Relaxed structures: P63/mmc MoTe2(0001) on P6322 SrTa4O11(11-20)

12 cells of MoTe2(0001) on 1 of SrTa4O11(11-20), with [1-210] along [1-100]; the film is strained by +1.7% and +0.5% in the plane and −0.8% along its normal. The learned potential PET-MAD placed the film on the substrate, for up to three pairs of terminations. DFT then relaxed up to 6 Å on each side of the interface, with the rest of the substrate held and the rest of the film rigid, and the same atoms of each slab alone.

The interface (48 Mo, 132 O, 12 Sr, 48 Ta and 96 Te atoms), relaxed in r2SCAN+rVV10:
336
Lattice="10.8139 0 0 0 12.3488 0 0 0 60.48" pbc="T T F"
O 4.675 1.762 7.237
O 6.144 10.582 7.24
O 9.203 5.034 7.329
O 1.619 7.325 7.337
Ta 5.412 12.345 7.832
Sr 7.54 3.186 8.099
Sr 3.285 9.164 8.104
O 7.127 0.701 8.179
O 3.688 11.659 8.187
O 6.951 5.777 8.264
O 3.871 6.57 8.265
Ta 7.027 9.282 8.445
Ta 3.802 3.058 8.451
O 2.389 4.266 8.476
O 8.439 8.072 8.467
Ta 8.95 5.947 8.815
Ta 1.874 6.402 8.818
O 5.241 4.075 8.906
O 5.587 8.27 8.907
O 1.48 0.015 9.159
O 0.005 6.172 9.202
O 9.338 12.337 9.156
Ta 5.412 6.174 9.299
O 8.775 4.299 9.823
O 2.05 8.046 9.826
O 7.387 10.382 9.843
O 5.415 12.34 9.761
O 3.448 1.963 9.856
Ta 7.542 0.162 10.225
Ta 3.274 12.19 10.224
Ta 0 -0.001 10.343
O 7.692 2.007 10.379
O 3.119 10.344 10.379
O 10.456 1.922 10.735
O 4.18 5.745 10.722
O 6.643 6.599 10.723
O 0.36 10.425 10.731
O 1.707 5.763 11.272
O 9.11 6.584 11.274
O 1.817 0.473 11.411
Sr 1.766 3.132 11.415
Ta 9.046 3.136 11.418
Ta 1.772 9.21 11.419
Sr 9.052 9.22 11.421
O 8.998 11.875 11.411
O 10.484 4.237 12.045
O 0.333 8.112 12.043
O 6.751 0.057 12.086
O 4.068 12.293 12.087
Ta 0.006 6.173 12.246
O 7.707 4.276 12.304
O 3.108 8.071 12.305
Ta 3.456 6.135 12.449
Ta 7.375 6.213 12.45
O 8.813 1.908 12.946
O 3.406 4.266 12.912
O 5.407 6.174 12.907
O 7.407 8.082 12.912
O 2 10.441 12.946
O 0 0 12.95
Ta 1.935 0 13.372
Ta 8.879 0 13.372
O 2.337 1.908 13.529
O 8.477 10.441 13.529
Ta 5.407 0 13.602
O 1.333 6.174 13.72
O 9.481 6.174 13.72
O 5.07 1.908 13.872
O 5.744 10.441 13.872
O 7.209 0.427 14.489
Ta 3.605 3.087 14.489
Sr 7.209 3.087 14.489
O 7.209 5.747 14.489
O 3.605 6.602 14.489
Sr 3.605 9.262 14.489
Ta 7.209 9.262 14.489
O 3.605 11.921 14.489
O 5.07 4.266 15.107
O 5.744 8.082 15.107
O 1.333 0 15.259
O 9.481 0 15.259
O 2.337 4.266 15.45
Ta 5.407 6.174 15.377
O 8.477 8.082 15.45
Ta 1.935 6.174 15.607
Ta 8.879 6.174 15.607
O 8.813 4.266 16.033
O 0 6.174 16.029
O 2 8.082 16.033
O 5.407 0 16.072
O 3.406 1.908 16.067
O 7.407 10.441 16.067
Ta 3.472 0 16.494
Ta 7.342 0 16.494
Ta 0 0 16.724
O 7.744 1.908 16.651
O 3.07 10.441 16.651
O 4.074 6.174 16.842
O 6.74 6.174 16.842
O 10.477 1.908 16.994
O 0.337 10.441 16.994
O 1.802 0.427 17.611
Sr 1.802 3.087 17.611
Ta 9.012 3.087 17.611
O 1.802 5.747 17.611
O 9.012 6.602 17.611
Ta 1.802 9.262 17.611
Sr 9.012 9.262 17.611
O 9.012 11.921 17.611
O 10.477 4.266 18.229
O 0.337 8.082 18.229
O 4.074 0 18.381
O 6.74 0 18.381
Ta 0 6.174 18.498
O 7.744 4.266 18.572
O 3.07 8.082 18.572
Ta 3.472 6.174 18.729
Ta 7.342 6.174 18.729
O 0 0 19.194
O 8.813 1.908 19.189
O 3.406 4.266 19.155
O 5.407 6.174 19.151
O 7.407 8.082 19.155
O 2 10.441 19.189
Ta 1.935 0 19.616
Ta 8.879 0 19.616
Ta 5.407 0 19.846
O 2.337 1.908 19.772
O 8.477 10.441 19.772
O 1.333 6.174 19.963
O 9.481 6.174 19.963
O 5.07 1.908 20.116
O 5.744 10.441 20.116
O 7.19 5.674 20.685
O 3.605 6.668 20.69
O 7.183 0.381 20.825
Sr 7.24 3.006 20.811
Ta 3.584 3.076 20.776
Sr 3.563 9.306 20.807
Ta 7.222 9.291 20.78
O 3.638 11.924 20.772
O 5.079 4.256 21.315
O 5.726 8.088 21.293
O 9.633 0.119 21.393
Ta 5.399 6.177 21.479
O 1.406 12.254 21.536
O 2.347 4.274 21.725
O 8.448 8.074 21.725
Ta 8.767 6.118 21.802
Ta 2.015 6.212 21.807
O 3.393 1.928 22.349
O 10.793 6.137 22.253
O 8.74 4.298 22.414
O 1.983 8.027 22.404
O 7.299 10.432 22.391
O 5.274 0.001 22.624
Ta 3.312 0.007 22.809
Ta 10.748 0.014 22.92
O 4.052 6.114 22.952
O 6.716 6.252 22.958
O 3.009 10.404 23.036
Ta 7.108 12.326 22.988
O 7.627 1.898 23.095
O 10.355 1.944 23.355
O 0.319 10.43 23.353
O 9.015 11.825 23.719
O 1.636 0.627 23.771
O 1.793 5.749 23.796
O 8.967 6.58 23.773
Ta 8.897 3 24.135
Sr 8.898 9.18 24.13
Ta 1.779 9.32 24.122
Sr 1.864 3.167 24.205
Ta 10.783 6.155 24.216
O 3.662 0.042 24.747
O 0.286 7.96 24.734
O 10.43 4.375 24.762
Ta 3.595 6.24 24.84
Ta 7.186 6.132 24.855
O 6.977 12.253 24.874
O 7.779 4.372 25.085
O 2.919 7.972 25.07
O 5.389 6.272 25.398
O 10.774 12.342 25.458
O 8.757 1.911 25.63
O 1.932 10.405 25.618
Ta 1.953 0.106 25.667
Ta 8.829 12.203 25.657
O 3.033 4.806 25.759
O 7.852 7.501 25.795
O 8.729 10.497 26.183
O 2.047 1.795 26.272
Te 3.69 3.042 28.604
Te 7.243 3.05 28.612
Te 0.049 3.055 28.574
Te 1.844 6.125 28.614
Te 5.469 6.101 28.644
Te 9.063 6.097 28.622
Te 0.038 9.176 28.578
Te 3.667 9.182 28.602
Te 7.24 9.178 28.607
Te 5.46 12.281 28.588
Te 1.874 12.228 28.677
Te 9.039 12.324 28.678
Mo 0.063 1.007 30.366
Mo 3.686 0.97 30.379
Mo 7.219 0.989 30.395
Mo 1.855 4.039 30.369
Mo 9.069 4.031 30.399
Mo 5.463 4.051 30.424
Mo 0.043 7.143 30.395
Mo 3.662 7.136 30.396
Mo 7.261 7.134 30.406
Mo 1.841 10.162 30.393
Mo 5.454 10.231 30.398
Mo 9.061 10.201 30.369
Te 1.856 12.276 32.136
Te 9.065 12.297 32.134
Te 0.068 3.027 32.172
Te 3.647 3.02 32.173
Te 7.264 3.026 32.195
Te 1.851 6.103 32.159
Te 5.458 6.119 32.194
Te 9.067 6.102 32.175
Te 0.032 9.191 32.18
Te 3.658 9.189 32.179
Te 7.263 9.206 32.171
Te 5.451 12.29 32.183
Te 0.067 0.937 35.675
Te 3.672 0.937 35.675
Te 7.277 0.937 35.675
Te 1.87 4.024 35.675
Te 5.474 4.024 35.675
Te 9.079 4.024 35.675
Te 0.067 7.111 35.675
Te 3.672 7.111 35.675
Te 7.277 7.111 35.675
Te 1.87 10.199 35.675
Te 5.474 10.199 35.675
Te 9.079 10.199 35.675
Mo 0.067 2.998 37.458
Mo 3.672 2.998 37.458
Mo 7.277 2.998 37.458
Mo 1.869 6.085 37.458
Mo 5.474 6.085 37.458
Mo 9.079 6.085 37.458
Mo 0.067 9.172 37.458
Mo 3.672 9.172 37.458
Mo 7.277 9.172 37.458
Mo 1.869 12.259 37.458
Mo 5.474 12.259 37.458
Mo 9.079 12.259 37.458
Te 0.066 0.936 39.241
Te 3.67 0.936 39.241
Te 7.275 0.936 39.241
Te 1.868 4.024 39.241
Te 5.473 4.024 39.241
Te 9.077 4.024 39.241
Te 0.066 7.111 39.241
Te 3.67 7.111 39.241
Te 7.275 7.111 39.241
Te 1.868 10.198 39.241
Te 5.473 10.198 39.241
Te 9.077 10.198 39.241
Te 0.066 3 42.738
Te 3.67 3 42.738
Te 7.275 3 42.738
Te 1.868 6.088 42.738
Te 5.473 6.088 42.738
Te 9.077 6.088 42.738
Te 0.066 9.175 42.738
Te 3.67 9.175 42.738
Te 7.275 9.175 42.738
Te 1.868 12.262 42.738
Te 5.473 12.262 42.738
Te 9.077 12.262 42.738
Mo 0.065 0.939 44.521
Mo 3.67 0.939 44.521
Mo 7.275 0.939 44.521
Mo 1.868 4.026 44.521
Mo 5.472 4.026 44.521
Mo 9.077 4.026 44.521
Mo 0.065 7.114 44.521
Mo 3.67 7.114 44.521
Mo 7.275 7.114 44.521
Mo 1.868 10.201 44.521
Mo 5.472 10.201 44.521
Mo 9.077 10.201 44.521
Te 0.067 3.001 46.304
Te 3.671 3.001 46.304
Te 7.276 3.001 46.304
Te 1.869 6.088 46.304
Te 5.474 6.088 46.304
Te 9.078 6.088 46.304
Te 0.067 9.175 46.304
Te 3.671 9.175 46.304
Te 7.276 9.175 46.304
Te 1.869 12.262 46.304
Te 5.474 12.262 46.304
Te 9.078 12.262 46.304
Te 0.071 0.924 49.698
Te 3.676 0.924 49.698
Te 7.28 0.924 49.698
Te 1.873 4.011 49.698
Te 5.478 4.011 49.698
Te 9.083 4.011 49.698
Te 0.071 7.099 49.698
Te 3.676 7.099 49.698
Te 7.28 7.099 49.698
Te 1.873 10.186 49.698
Te 5.478 10.186 49.698
Te 9.083 10.186 49.698
Mo 0.072 2.989 51.478
Mo 3.676 2.989 51.478
Mo 7.281 2.989 51.478
Mo 1.874 6.076 51.478
Mo 5.479 6.076 51.478
Mo 9.083 6.076 51.478
Mo 0.072 9.164 51.478
Mo 3.676 9.164 51.478
Mo 7.281 9.164 51.478
Mo 1.874 12.251 51.478
Mo 5.479 12.251 51.478
Mo 9.083 12.251 51.478
Te 0.072 0.926 53.256
Te 3.677 0.926 53.256
Te 7.282 0.926 53.256
Te 1.875 4.013 53.256
Te 5.479 4.013 53.256
Te 9.084 4.013 53.256
Te 0.072 7.1 53.256
Te 3.677 7.1 53.256
Te 7.282 7.1 53.256
Te 1.875 10.187 53.256
Te 5.479 10.187 53.256
Te 9.084 10.187 53.256

The strained slab of P63/mmc MoTe2(0001) alone (48 Mo and 96 Te atoms), relaxed in r2SCAN+rVV10:
144
Lattice="10.8139 0 0 0 12.3488 0 0 0 38.4" pbc="T T F"
Te 0.084 2.98 6.937
Te 3.689 2.98 6.937
Te 7.294 2.979 6.937
Te 1.886 6.067 6.937
Te 5.491 6.067 6.937
Te 9.096 6.067 6.937
Te 0.084 9.154 6.937
Te 3.689 9.154 6.937
Te 7.294 9.154 6.937
Te 1.887 12.241 6.937
Te 5.491 12.241 6.938
Te 9.096 12.241 6.937
Mo 0.083 0.918 8.715
Mo 3.687 0.918 8.715
Mo 7.292 0.918 8.715
Mo 1.885 4.005 8.715
Mo 5.49 4.005 8.715
Mo 9.094 4.005 8.715
Mo 0.083 7.093 8.715
Mo 3.687 7.092 8.715
Mo 7.292 7.092 8.715
Mo 1.885 10.18 8.715
Mo 5.49 10.179 8.715
Mo 9.094 10.179 8.715
Te 0.083 2.98 10.496
Te 3.688 2.979 10.496
Te 7.293 2.979 10.496
Te 1.885 6.067 10.496
Te 5.49 6.066 10.496
Te 9.095 6.067 10.496
Te 0.084 9.154 10.495
Te 3.688 9.153 10.496
Te 7.293 9.153 10.496
Te 1.886 12.241 10.496
Te 5.49 12.24 10.495
Te 9.095 12.241 10.495
Te 0.089 0.903 13.882
Te 3.694 0.903 13.882
Te 7.298 0.903 13.882
Te 1.891 3.99 13.882
Te 5.496 3.99 13.882
Te 9.101 3.99 13.882
Te 0.089 7.077 13.882
Te 3.694 7.077 13.882
Te 7.298 7.077 13.882
Te 1.891 10.164 13.882
Te 5.496 10.164 13.882
Te 9.101 10.164 13.882
Mo 0.089 2.964 15.665
Mo 3.694 2.964 15.665
Mo 7.298 2.964 15.665
Mo 1.891 6.051 15.665
Mo 5.496 6.051 15.665
Mo 9.101 6.051 15.665
Mo 0.089 9.138 15.665
Mo 3.694 9.138 15.665
Mo 7.298 9.138 15.665
Mo 1.891 12.225 15.665
Mo 5.496 12.225 15.665
Mo 9.101 12.225 15.665
Te 0.087 0.902 17.449
Te 3.692 0.902 17.449
Te 7.297 0.902 17.449
Te 1.89 3.989 17.449
Te 5.494 3.989 17.449
Te 9.099 3.989 17.449
Te 0.087 7.077 17.449
Te 3.692 7.077 17.449
Te 7.297 7.077 17.449
Te 1.89 10.164 17.449
Te 5.494 10.164 17.449
Te 9.099 10.164 17.449
Te 0.087 2.966 20.946
Te 3.692 2.966 20.946
Te 7.297 2.966 20.946
Te 1.89 6.053 20.946
Te 5.495 6.053 20.946
Te 9.099 6.053 20.946
Te 0.087 9.14 20.946
Te 3.692 9.14 20.946
Te 7.297 9.14 20.946
Te 1.89 12.228 20.946
Te 5.495 12.228 20.946
Te 9.099 12.228 20.946
Mo 0.087 0.905 22.729
Mo 3.692 0.905 22.729
Mo 7.296 0.905 22.729
Mo 1.89 3.992 22.729
Mo 5.494 3.992 22.729
Mo 9.099 3.992 22.729
Mo 0.087 7.079 22.729
Mo 3.692 7.079 22.729
Mo 7.296 7.079 22.729
Mo 1.89 10.166 22.729
Mo 5.494 10.166 22.729
Mo 9.099 10.166 22.729
Te 0.089 2.966 24.511
Te 3.693 2.966 24.511
Te 7.298 2.966 24.511
Te 1.891 6.053 24.511
Te 5.496 6.053 24.511
Te 9.1 6.053 24.511
Te 0.089 9.141 24.511
Te 3.693 9.141 24.511
Te 7.298 9.141 24.511
Te 1.891 12.228 24.511
Te 5.496 12.228 24.511
Te 9.1 12.228 24.511
Te 0.093 0.89 27.906
Te 3.698 0.89 27.906
Te 7.302 0.89 27.906
Te 1.895 3.977 27.906
Te 5.5 3.977 27.906
Te 9.105 3.977 27.906
Te 0.093 7.064 27.906
Te 3.698 7.064 27.906
Te 7.302 7.064 27.906
Te 1.895 10.152 27.906
Te 5.5 10.152 27.906
Te 9.105 10.152 27.906
Mo 0.093 2.955 29.685
Mo 3.698 2.955 29.685
Mo 7.303 2.955 29.685
Mo 1.896 6.042 29.685
Mo 5.5 6.042 29.685
Mo 9.105 6.042 29.685
Mo 0.093 9.129 29.685
Mo 3.698 9.129 29.685
Mo 7.303 9.129 29.685
Mo 1.896 12.216 29.685
Mo 5.5 12.216 29.685
Mo 9.105 12.216 29.685
Te 0.094 0.891 31.463
Te 3.699 0.891 31.463
Te 7.303 0.891 31.463
Te 1.897 3.979 31.463
Te 5.501 3.979 31.463
Te 9.106 3.979 31.463
Te 0.094 7.066 31.463
Te 3.699 7.066 31.463
Te 7.303 7.066 31.463
Te 1.897 10.153 31.463
Te 5.501 10.153 31.463
Te 9.106 10.153 31.463

The interface (48 Mo, 132 O, 12 Sr, 48 Ta and 96 Te atoms), relaxed in r2SCAN+rVV10:
336
Lattice="10.8139 0 0 0 12.3488 0 0 0 60.48" pbc="T T F"
O 2.027 4.919 7.022
O 8.725 7.573 7.163
O 2.824 1.149 7.697
O 7.805 11.056 7.85
O 8.758 4.187 8.009
O 1.897 8.197 8.038
Ta 8.777 6.13 8.186
Ta 1.933 6.273 8.175
O 5.336 0.016 8.255
O 10.757 6.165 8.505
O 7.703 1.8 8.648
Sr 1.657 3.026 8.653
O 2.98 10.535 8.68
Ta 7.128 0.039 8.84
O 10.366 1.724 8.824
Ta 3.536 12.286 8.825
O 6.928 6.249 8.921
O 0.31 10.618 8.918
O 3.678 6.192 9.041
Sr 8.955 9.312 9.137
Ta 10.776 0.024 9.514
Ta 8.826 3.129 9.63
Ta 1.789 9.228 9.675
O 1.791 0.531 9.904
O 1.668 5.397 9.945
O 8.952 11.899 9.917
O 8.983 6.776 10.032
O 10.285 4.208 10.318
O 0.352 8.092 10.33
O 7.614 4.272 10.62
O 4.032 0.087 10.745
O 2.991 8.122 10.691
O 6.68 12.233 10.73
Ta 10.751 6.115 10.755
Ta 7.098 6.241 10.807
Ta 3.309 6.106 10.939
O 8.722 1.858 11.249
O 5.274 6.197 11.188
O 7.268 8.12 11.325
O 1.965 10.519 11.268
O 3.469 4.24 11.386
O 10.788 0.05 11.483
Ta 2.017 0.029 11.898
Ta 8.765 12.345 11.907
O 2.342 1.903 12.048
O 8.445 10.448 11.992
O 1.398 6.251 12.15
Ta 5.38 12.346 12.204
O 9.633 6.028 12.304
O 5.089 1.91 12.419
O 5.715 10.437 12.442
Ta 3.591 3.102 12.944
Sr 7.243 3.15 12.913
O 7.191 5.784 12.898
Sr 3.549 9.224 12.903
Ta 7.212 9.231 12.934
O 7.196 0.487 13.006
O 3.616 6.606 12.959
O 3.591 11.854 13.011
O 5.07 4.266 13.595
O 5.744 8.082 13.595
O 1.333 0 13.748
O 9.481 0 13.748
O 2.337 4.266 13.939
Ta 5.407 6.174 13.865
O 8.477 8.082 13.939
Ta 1.935 6.174 14.095
Ta 8.879 6.174 14.095
O 8.813 4.266 14.522
O 0 6.174 14.517
O 2 8.082 14.522
O 5.407 0 14.56
O 3.406 1.908 14.556
O 7.407 10.441 14.556
Ta 3.472 0 14.982
Ta 7.342 0 14.982
O 7.744 1.908 15.139
O 3.07 10.441 15.139
Ta 0 0 15.213
O 4.074 6.174 15.33
O 6.74 6.174 15.33
O 10.477 1.908 15.482
O 0.337 10.441 15.482
O 1.802 0.427 16.1
Sr 1.802 3.087 16.1
Ta 9.012 3.087 16.1
O 1.802 5.747 16.1
O 9.012 6.602 16.1
Ta 1.802 9.262 16.1
Sr 9.012 9.262 16.1
O 9.012 11.921 16.1
O 10.477 4.266 16.717
O 0.337 8.082 16.717
O 4.074 0 16.869
O 6.74 0 16.869
Ta 0 6.174 16.987
O 7.744 4.266 17.06
O 3.07 8.082 17.06
Ta 3.472 6.174 17.217
Ta 7.342 6.174 17.217
O 3.406 4.266 17.644
O 5.407 6.174 17.639
O 7.407 8.082 17.644
O 0 0 17.682
O 8.813 1.908 17.678
O 2 10.441 17.678
Ta 1.935 0 18.104
Ta 8.879 0 18.104
Ta 5.407 0 18.334
O 2.337 1.908 18.261
O 8.477 10.441 18.261
O 1.333 6.174 18.452
O 9.481 6.174 18.452
O 5.07 1.908 18.604
O 5.744 10.441 18.604
O 7.209 0.427 19.221
Ta 3.605 3.087 19.221
Sr 7.209 3.087 19.221
O 7.209 5.747 19.221
O 3.605 6.602 19.221
Sr 3.605 9.262 19.221
Ta 7.209 9.262 19.221
O 3.605 11.921 19.221
O 5.07 4.266 19.839
O 5.744 8.082 19.839
O 1.333 0 19.991
O 9.481 0 19.991
Ta 5.407 6.174 20.109
O 2.337 4.266 20.182
O 8.477 8.082 20.182
Ta 1.935 6.174 20.339
Ta 8.879 6.174 20.339
O 10.805 6.173 20.66
O 5.407 12.344 20.694
O 3.352 1.947 20.773
O 8.797 4.243 20.791
O 1.991 8.111 20.757
O 7.452 10.4 20.78
Ta 3.437 0.052 21.198
Ta 7.371 12.296 21.202
O 7.702 1.88 21.437
O 3.101 10.469 21.419
Ta -0.001 0.002 21.528
O 6.726 6.12 21.622
O 4.026 6.217 21.605
O 10.47 1.935 21.687
O 0.316 10.413 21.661
Ta 9.023 3.045 22.306
Sr 1.733 3.081 22.265
O 1.767 5.739 22.306
O 8.997 6.604 22.309
Ta 1.762 9.303 22.272
Sr 9.058 9.267 22.279
O 1.798 0.441 22.389
O 9.016 11.908 22.393
O 4.215 0.472 22.928
O 10.425 4.273 23.043
O 0.358 8.077 23.022
O 6.62 11.925 22.95
O 7.663 4.171 23.319
O 3.11 8.174 23.285
Ta 7.484 6.025 23.478
Ta 10.789 6.178 23.484
Ta 3.278 6.324 23.464
O 7.27 8.159 23.71
O 3.458 4.179 23.757
O 8.809 1.902 23.928
O 5.376 6.164 23.935
O 1.997 10.46 23.865
O 10.808 12.346 23.948
Ta 5.392 0.022 24.354
O 1.487 6.09 24.604
O 9.27 6.27 24.606
Ta 8.938 0.101 24.671
O 5.564 10.29 24.721
Ta 1.824 12.216 24.69
O 5.179 2.082 24.8
O 8.487 10.399 25.006
O 2.272 1.915 25.085
Ta 7.008 9.254 25.13
Ta 3.719 3.108 25.194
O 3.798 11.939 25.347
O 6.997 0.429 25.379
Sr 7.448 2.986 25.535
O 7.057 5.465 25.501
O 3.68 6.913 25.463
Sr 3.305 9.393 25.5
Ta 5.362 6.189 25.906
O 9.54 0.615 26.244
O 1.351 11.514 26.238
O 4.57 4.415 26.348
O 6.194 7.961 26.315
Te 0.946 0.626 28.816
Te 9.97 3.676 28.836
Te 0.971 6.772 28.808
Te 8.212 6.774 28.838
Te 6.408 9.891 28.849
Te 9.986 9.881 28.805
Te 4.578 0.614 28.851
Te 8.158 0.614 28.858
Te 2.754 3.647 28.86
Te 6.409 3.649 28.914
Te 4.614 6.734 28.9
Te 2.774 9.874 28.867
Mo 2.754 1.602 30.643
Mo 9.974 1.624 30.633
Mo 0.963 4.718 30.61
Mo 4.573 4.671 30.636
Mo 8.203 4.724 30.645
Mo 2.766 7.782 30.606
Mo 6.418 7.809 30.616
Mo 10.004 7.811 30.608
Mo 0.955 10.911 30.595
Mo 4.591 10.894 30.622
Mo 8.199 10.896 30.625
Mo 6.373 1.599 30.681
Te 0.954 0.589 32.413
Te 4.556 0.579 32.433
Te 8.193 0.588 32.433
Te 2.754 3.679 32.406
Te 6.389 3.688 32.43
Te 9.995 3.69 32.41
Te 0.978 6.777 32.392
Te 4.588 6.771 32.383
Te 8.208 6.796 32.406
Te 2.765 9.859 32.374
Te 6.393 9.866 32.4
Te 10.001 9.867 32.393
Te 2.775 1.612 35.893
Te 6.38 1.612 35.893
Te 9.984 1.612 35.893
Te 0.973 4.7 35.893
Te 4.577 4.7 35.893
Te 8.182 4.7 35.893
Te 2.775 7.787 35.893
Te 6.38 7.787 35.893
Te 9.984 7.787 35.893
Te 0.973 10.874 35.893
Te 4.577 10.874 35.893
Te 8.182 10.874 35.893
Mo 0.973 0.586 37.676
Mo 4.577 0.586 37.676
Mo 8.182 0.586 37.676
Mo 2.775 3.673 37.676
Mo 6.38 3.673 37.676
Mo 9.984 3.673 37.676
Mo 0.973 6.761 37.676
Mo 4.577 6.761 37.676
Mo 8.182 6.761 37.676
Mo 2.775 9.848 37.676
Mo 6.38 9.848 37.676
Mo 9.984 9.848 37.676
Te 2.773 1.612 39.46
Te 6.378 1.612 39.46
Te 9.983 1.612 39.46
Te 0.971 4.699 39.46
Te 4.576 4.699 39.46
Te 8.18 4.699 39.46
Te 2.773 7.786 39.46
Te 6.378 7.786 39.46
Te 9.983 7.786 39.46
Te 0.971 10.873 39.46
Te 4.576 10.873 39.46
Te 8.18 10.873 39.46
Te 0.971 0.589 42.957
Te 4.576 0.589 42.957
Te 8.18 0.589 42.957
Te 2.773 3.676 42.957
Te 6.378 3.676 42.957
Te 9.983 3.676 42.957
Te 0.971 6.763 42.957
Te 4.576 6.763 42.957
Te 8.18 6.763 42.957
Te 2.773 9.85 42.957
Te 6.378 9.85 42.957
Te 9.983 9.85 42.957
Mo 2.773 1.615 44.74
Mo 6.378 1.615 44.74
Mo 9.982 1.615 44.74
Mo 0.971 4.702 44.74
Mo 4.575 4.702 44.74
Mo 8.18 4.702 44.74
Mo 2.773 7.789 44.74
Mo 6.378 7.789 44.74
Mo 9.982 7.789 44.74
Mo 0.971 10.876 44.74
Mo 4.575 10.876 44.74
Mo 8.18 10.876 44.74
Te 0.972 0.589 46.522
Te 4.577 0.589 46.522
Te 8.181 0.589 46.522
Te 2.775 3.676 46.522
Te 6.379 3.676 46.522
Te 9.984 3.676 46.522
Te 0.972 6.763 46.522
Te 4.577 6.763 46.522
Te 8.181 6.763 46.522
Te 2.775 9.85 46.522
Te 6.379 9.85 46.522
Te 9.984 9.85 46.522
Te 2.779 1.6 49.917
Te 6.384 1.6 49.917
Te 9.988 1.6 49.917
Te 0.977 4.687 49.917
Te 4.581 4.687 49.917
Te 8.186 4.687 49.917
Te 2.779 7.774 49.917
Te 6.384 7.774 49.917
Te 9.988 7.774 49.917
Te 0.977 10.861 49.917
Te 4.581 10.861 49.917
Te 8.186 10.861 49.917
Mo 0.977 0.577 51.696
Mo 4.582 0.577 51.696
Mo 8.186 0.577 51.696
Mo 2.779 3.665 51.696
Mo 6.384 3.665 51.696
Mo 9.989 3.665 51.696
Mo 0.977 6.752 51.696
Mo 4.582 6.752 51.696
Mo 8.186 6.752 51.696
Mo 2.779 9.839 51.696
Mo 6.384 9.839 51.696
Mo 9.989 9.839 51.696
Te 2.78 1.601 53.474
Te 6.385 1.601 53.474
Te 9.989 1.601 53.474
Te 0.978 4.688 53.474
Te 4.582 4.688 53.474
Te 8.187 4.688 53.474
Te 2.78 7.775 53.474
Te 6.385 7.775 53.474
Te 9.989 7.775 53.474
Te 0.978 10.863 53.474
Te 4.582 10.863 53.474
Te 8.187 10.863 53.474
